Relaxed structures: Fm-3m NaF(100) on P42/mnm TiO2(100)

4 cells of NaF(100) on 3 of TiO2(100), with [001] along [010]; the film is strained by +0.9% and −2.4% in the plane and +0.5% along its normal. The learned potential PET-MAD placed the film on the substrate, for up to three pairs of terminations. DFT then relaxed up to 6 Å on each side of the interface, with the rest of the substrate held and the rest of the film rigid, and the same atoms of each slab alone.

The interface (32 F, 32 Na, 48 O and 24 Ti atoms), relaxed in r2SCAN+rVV10:
136
Lattice="0 4.5875 0 -8.8722 0 0 0 0 50.4" pbc="T T F"
O -5.917 1.715 6.933
O -2.959 1.715 6.933
O -0.002 1.715 6.933
Ti -7.397 2.211 7.908
Ti -4.44 2.211 7.908
Ti -1.482 2.211 7.908
O -8.87 3.413 8.69
O -5.912 3.413 8.69
O -2.955 3.413 8.69
O -7.392 1.005 9.277
O -4.435 1.005 9.277
O -1.478 1.005 9.277
Ti -5.925 4.555 10.15
Ti -2.967 4.555 10.15
Ti -0.01 4.555 10.15
O -7.394 3.74 11.045
O -4.437 3.74 11.045
O -1.479 3.74 11.045
O -5.914 1.45 11.559
O -2.957 1.45 11.559
O 0.001 1.45 11.559
Ti -7.394 2.294 12.464
Ti -4.436 2.294 12.464
Ti -1.479 2.294 12.464
O -5.915 3.192 13.362
O -2.957 3.192 13.362
O 0 3.192 13.362
O -7.394 0.898 13.859
O -4.436 0.898 13.859
O -1.479 0.898 13.859
Ti -5.915 0 14.757
Ti -2.957 0 14.757
Ti 0 0 14.757
O -7.394 3.689 15.655
O -4.436 3.689 15.655
O -1.479 3.689 15.655
O -5.915 1.396 16.153
O -2.957 1.396 16.153
O 0 1.396 16.153
Ti -7.394 2.294 17.051
Ti -4.436 2.294 17.051
Ti -1.479 2.294 17.051
O -5.915 3.192 17.949
O -2.957 3.192 17.949
O 0 3.192 17.949
O -7.394 0.898 18.447
O -4.436 0.898 18.447
O -1.479 0.898 18.447
Ti -5.915 0 19.345
Ti -2.957 0 19.345
Ti 0 0 19.345
O -7.393 3.726 20.243
O -4.436 3.727 20.243
O -1.479 3.735 20.24
O -8.868 1.436 20.765
O -5.915 1.426 20.773
O -2.962 1.436 20.765
Ti -7.397 2.26 21.658
Ti -4.431 2.261 21.659
Ti -1.479 2.275 21.665
O -5.915 3.3 22.501
O -2.954 3.307 22.524
O -0.003 3.306 22.522
O -7.392 1.107 23.13
O -4.437 1.108 23.129
O -1.478 1.113 23.092
Ti -8.862 4.517 23.902
Ti -5.915 4.476 23.892
Ti -2.967 4.519 23.904
O -7.392 3.926 24.838
O -4.438 3.931 24.84
O -1.478 4.068 24.886
F -8.106 0.884 27.259
F -3.649 0.883 27.252
Na -8.091 3.167 27.306
Na -3.664 3.167 27.305
Na -5.877 0.847 27.439
Na -1.442 0.815 27.414
F -5.878 3.135 27.429
F -1.441 3.098 27.473
Na -8.1 0.866 29.645
Na -3.654 0.866 29.645
F -1.441 0.842 29.686
F -5.876 0.856 29.68
Na -5.877 3.15 29.688
Na -1.441 3.137 29.696
F -8.09 3.16 29.653
F -3.663 3.159 29.652
F -8.094 0.862 31.959
Na -5.876 0.86 31.973
F -3.659 0.862 31.959
Na -1.44 0.856 31.974
F -1.44 3.149 31.978
Na -8.094 3.156 31.962
F -5.876 3.154 31.974
Na -3.658 3.156 31.962
Na -8.094 0.861 34.264
F -5.876 0.861 34.264
Na -3.658 0.861 34.264
F -1.44 0.861 34.264
F -8.094 3.155 34.264
Na -5.876 3.155 34.264
F -3.658 3.155 34.264
Na -1.44 3.155 34.264
F -8.094 0.861 36.549
Na -5.876 0.861 36.549
F -3.658 0.861 36.549
Na -1.44 0.861 36.549
Na -8.094 3.155 36.549
F -5.876 3.155 36.549
Na -3.658 3.155 36.549
F -1.44 3.155 36.549
Na -8.094 0.861 38.834
F -5.876 0.861 38.834
Na -3.658 0.861 38.834
F -1.44 0.861 38.834
F -8.094 3.155 38.834
Na -5.876 3.155 38.834
F -3.658 3.155 38.834
Na -1.44 3.155 38.834
F -8.087 0.864 41.128
Na -5.871 0.866 41.134
F -3.651 0.864 41.128
Na -1.435 0.866 41.134
Na -8.089 3.159 41.134
F -5.869 3.158 41.128
Na -3.653 3.159 41.134
F -1.433 3.158 41.128
Na -8.094 0.86 43.414
Na -3.658 0.86 43.414
Na -5.876 3.154 43.414
Na -1.44 3.154 43.414
F -5.875 0.86 43.451
F -1.439 0.86 43.451
F -8.093 3.154 43.451
F -3.657 3.154 43.451

The strained slab of Fm-3m NaF(100) alone (32 F and 32 Na atoms), relaxed in r2SCAN+rVV10:
64
Lattice="0 4.5875 0 -8.8722 0 0 0 0 30.24" pbc="T T F"
F -8.089 0.87 7.088
Na -5.871 0.871 7.103
F -3.653 0.869 7.085
Na -1.435 0.868 7.101
Na -8.089 3.164 7.105
F -5.871 3.164 7.087
Na -3.652 3.163 7.101
F -1.435 3.163 7.086
Na -8.089 0.871 9.392
F -5.871 0.87 9.394
Na -3.653 0.869 9.389
F -1.435 0.87 9.393
F -8.089 3.164 9.394
Na -5.871 3.164 9.39
F -3.653 3.163 9.393
Na -1.435 3.163 9.389
F -8.089 0.869 11.689
Na -5.87 0.873 11.69
F -3.653 0.869 11.69
Na -1.435 0.868 11.69
Na -8.09 3.162 11.69
F -5.871 3.163 11.69
Na -3.653 3.163 11.69
F -1.435 3.163 11.69
Na -8.089 0.869 13.986
F -5.871 0.869 13.986
Na -3.653 0.869 13.986
F -1.435 0.869 13.986
F -8.089 3.162 13.986
Na -5.871 3.162 13.986
F -3.653 3.162 13.986
Na -1.435 3.162 13.986
F -8.089 0.869 16.271
Na -5.871 0.869 16.271
F -3.653 0.869 16.271
Na -1.435 0.869 16.271
Na -8.089 3.162 16.271
F -5.871 3.162 16.271
Na -3.653 3.162 16.271
F -1.435 3.162 16.271
Na -8.089 0.869 18.556
F -5.871 0.869 18.556
Na -3.653 0.869 18.556
F -1.435 0.869 18.556
F -8.089 3.162 18.556
Na -5.871 3.162 18.556
F -3.653 3.162 18.556
Na -1.435 3.162 18.556
F -8.083 0.872 20.849
F -3.647 0.872 20.849
F -5.865 3.166 20.849
F -1.428 3.166 20.849
Na -5.866 0.873 20.856
Na -1.43 0.873 20.856
Na -8.084 3.167 20.856
Na -3.648 3.167 20.856
Na -8.089 0.868 23.136
Na -3.653 0.868 23.136
Na -5.871 3.162 23.136
Na -1.435 3.162 23.136
F -5.87 0.868 23.172
F -1.434 0.868 23.172
F -8.089 3.162 23.172
F -3.652 3.162 23.172
